Relaxed structures: NbVO5

In NbVO5, one Nb atom in 4 was replaced by Ir or Bi. All runs used one cell of 28 atoms, in which the atoms and the lattice relaxed.

NbVO5 (Pnma), relaxed in PBEsol0:
{"group": "Pnma", "cell": {"a": 11.795, "b": 5.504, "c": 6.917}, "sites": [["Nb", "4c", 0.0593, 0.25, 0.1559], ["O", "4a", 0, 0, 0], ["O", "4c", 0.075, 0.75, 0.6751], ["O", "4c", 0.2051, 0.25, 0.03], ["O", "8d", 0.1242, 0.5023, 0.3421], ["V", "4c", 0.1537, 0.75, 0.4703]]}

Ir substituting for Nb in NbVO5 (Pnma), 1 in 4, spin-polarized, relaxed in r2SCAN:
28
Lattice="0 5.5254 0 -0.0297 0 6.9167 11.8407 0 -0.0508" pbc="T T T"
O 0.031 0.011 0.035
O 0.031 2.752 0.035
O 2.362 1.381 0.213
V 7.774 4.144 0.184
O 7.439 2.766 1.09
O 7.439 5.522 1.09
Ir 0.685 1.381 1.161
O 5.025 1.381 1.171
O 10.853 1.381 2.069
O 1.361 0.017 2.357
Nb 6.626 1.381 2.373
O 1.361 2.746 2.357
V 1.791 4.144 3.225
O 8.329 1.381 3.316
O 5.893 0 3.442
O 5.893 2.763 3.442
O 3.48 4.144 3.507
V 10.047 1.381 3.594
O 10.477 0.01 4.467
O 10.477 2.753 4.467
Nb 5.173 4.144 4.533
O 0.995 4.144 4.724
O 6.757 4.144 5.694
O 4.331 2.764 5.779
Nb 11.188 4.144 5.828
O 4.331 5.524 5.779
O 9.402 4.144 6.627
V 3.995 1.381 6.698

Ir substituting for Nb in NbVO5 (Pnma), 1 in 4, spin-polarized, relaxed in PBEsol:
28
Lattice="0 5.5147 0 -0.0214 0 6.9231 11.8513 0 -0.0365" pbc="T T T"
O 0.037 0.01 0.037
O 0.037 2.748 0.037
O 2.367 1.379 0.204
V 7.768 4.136 0.186
O 7.417 0.001 1.086
O 7.417 2.756 1.086
Ir 0.705 1.379 1.158
O 5.016 1.379 1.195
O 10.923 1.379 2.125
O 1.396 0.008 2.321
O 1.396 2.749 2.321
Nb 6.635 1.379 2.377
V 1.799 4.136 3.221
O 8.349 1.379 3.285
O 5.902 0 3.451
O 5.902 2.757 3.451
V 10.058 1.379 3.621
O 3.482 4.136 3.558
O 10.456 0.014 4.518
O 10.456 2.743 4.518
Nb 5.185 4.136 4.547
O 0.943 4.136 4.686
O 6.784 4.136 5.689
O 4.367 2.761 5.8
O 4.367 5.511 5.8
Nb 11.192 4.136 5.859
V 4.017 1.379 6.717
O 9.415 4.136 6.671

Ir substituting for Nb in NbVO5 (Pnma), 1 in 4, spin-polarized, relaxed in PBEsol0:
28
Lattice="0 5.4697 0 -0.0314 0 6.8649 11.7333 0 -0.0537" pbc="T T T"
O 0.035 0.005 0.041
O 0.035 2.73 0.041
O 2.347 1.367 0.22
V 7.7 4.102 0.183
O 5.003 1.367 1.142
O 7.376 2.745 1.079
O 7.376 5.46 1.079
Ir 0.689 1.367 1.155
O 10.783 1.367 2.066
O 1.359 0.006 2.33
O 1.359 2.729 2.33
Nb 6.567 1.367 2.354
V 1.771 4.102 3.202
O 8.256 1.367 3.264
O 5.835 2.735 3.414
O 5.835 5.469 3.414
O 3.435 4.102 3.51
V 9.96 1.367 3.566
O 10.366 0.017 4.432
O 10.366 2.718 4.432
Nb 5.13 4.102 4.495
O 0.944 4.102 4.658
O 4.285 0.004 5.736
O 4.285 2.731 5.736
O 6.673 4.102 5.666
Nb 11.083 4.102 5.799
V 3.961 1.367 6.642
O 9.306 4.102 6.558

Bi substituting for Nb in NbVO5 (Pnma), 1 in 4, relaxed in r2SCAN:
28
Lattice="-0.0031 5.5145 0.0055 -0.0138 0.0069 6.958 11.9249 -0.0066 -0.0237" pbc="T T T"
O 2.451 1.469 0.026
V 7.781 4.043 0.227
O 0.128 5.226 0.206
O 7.505 2.572 0.983
Bi 0.724 1.433 1.16
O 5.007 1.351 1.241
O 7.299 5.315 1.243
O 1.348 3.185 2.146
O 10.881 1.372 2.225
Nb 6.628 1.304 2.415
O 1.704 0.398 2.677
O 6.032 2.911 3.309
V 1.84 4.309 3.311
O 8.328 1.299 3.354
O 5.797 0.139 3.62
V 10.023 1.472 3.711
O 3.475 4.045 3.737
O 10.282 2.968 4.423
Nb 5.271 4.052 4.586
O 0.861 4.177 4.673
O 10.527 0.246 4.755
O 4.663 2.498 5.697
O 6.88 4.123 5.711
Nb 11.174 4.163 5.902
O 4.408 5.28 6.024
V 4.126 1.262 6.732
O 11.703 2.538 6.669
O 9.438 4.211 6.797

Bi substituting for Nb in NbVO5 (Pnma), 1 in 4, relaxed in PBEsol:
28
Lattice="-0.0035 5.537 0.0042 -0.0236 0.0052 6.9813 11.9517 -0.0075 -0.0405" pbc="T T T"
O 2.462 1.423 0.049
V 7.8 4.093 0.21
O 0.104 5.239 0.194
O 7.492 2.664 1.047
Bi 0.715 1.42 1.167
O 5.043 1.353 1.229
O 7.38 5.428 1.168
O 10.889 1.363 2.216
O 1.363 3.173 2.167
Nb 6.653 1.329 2.4
O 1.676 0.377 2.7
O 8.35 1.312 3.348
V 1.83 4.312 3.326
O 5.993 2.842 3.382
O 5.863 0.059 3.546
V 10.044 1.446 3.708
O 3.471 4.082 3.761
O 10.327 2.928 4.445
Nb 5.268 4.092 4.595
O 10.533 0.192 4.734
O 0.845 4.175 4.688
O 6.867 4.129 5.731
O 4.599 2.611 5.781
Nb 11.189 4.16 5.89
O 4.457 5.394 5.958
O 11.73 2.545 6.68
V 4.128 1.305 6.752
O 9.443 4.191 6.764

Bi substituting for Nb in NbVO5 (Pnma), 1 in 4, relaxed in PBEsol0:
28
Lattice="-0.0013 5.4997 0.0015 -0.0171 0.0018 6.9249 11.8487 -0.0026 -0.0295" pbc="T T T"
O 2.444 1.376 0.087
V 7.728 4.075 0.213
O 0.075 5.266 0.154
O 7.413 2.689 1.055
O 7.324 5.414 1.137
Bi 0.716 1.408 1.16
O 5.006 1.354 1.217
O 10.834 1.372 2.22
O 1.394 3.085 2.175
Nb 6.598 1.302 2.393
O 1.628 0.307 2.63
O 8.288 1.313 3.304
V 1.818 4.255 3.297
O 5.929 2.806 3.377
O 5.83 0.043 3.508
V 9.968 1.435 3.681
O 3.442 4.07 3.734
O 10.246 2.884 4.427
Nb 5.227 4.046 4.558
O 0.84 4.133 4.636
O 10.428 0.178 4.675
O 6.809 4.091 5.694
O 4.523 2.637 5.769
Nb 11.097 4.134 5.862
O 4.448 5.414 5.889
V 4.098 1.311 6.707
O 11.682 2.586 6.684
O 9.365 4.15 6.718

Bi substituting for Nb in NbVO5 (Pnma), 1 in 4, relaxed in HSE06:
28
Lattice="-0.0006 5.54 0.0003 -0.0176 0.0003 6.9687 11.9176 -0.0012 -0.0302" pbc="T T T"
O 2.456 1.371 0.09
O 0.061 5.319 0.14
V 7.775 4.11 0.209
O 7.449 2.739 1.065
O 7.379 5.473 1.13
Bi 0.72 1.418 1.17
O 5.036 1.364 1.224
O 10.895 1.391 2.228
O 1.414 3.099 2.2
Nb 6.637 1.28 2.414
O 1.63 0.298 2.643
O 8.333 1.332 3.318
V 1.831 4.283 3.321
O 5.952 2.814 3.411
O 5.876 0.031 3.519
V 10.025 1.441 3.701
O 3.465 4.112 3.761
O 10.311 2.887 4.459
Nb 5.257 4.045 4.59
O 10.479 0.169 4.685
O 0.847 4.161 4.663
O 6.845 4.119 5.727
O 4.534 2.68 5.82
Nb 11.162 4.163 5.902
O 4.487 5.484 5.916
O 11.763 2.621 6.734
V 4.121 1.324 6.755
O 9.423 4.171 6.751
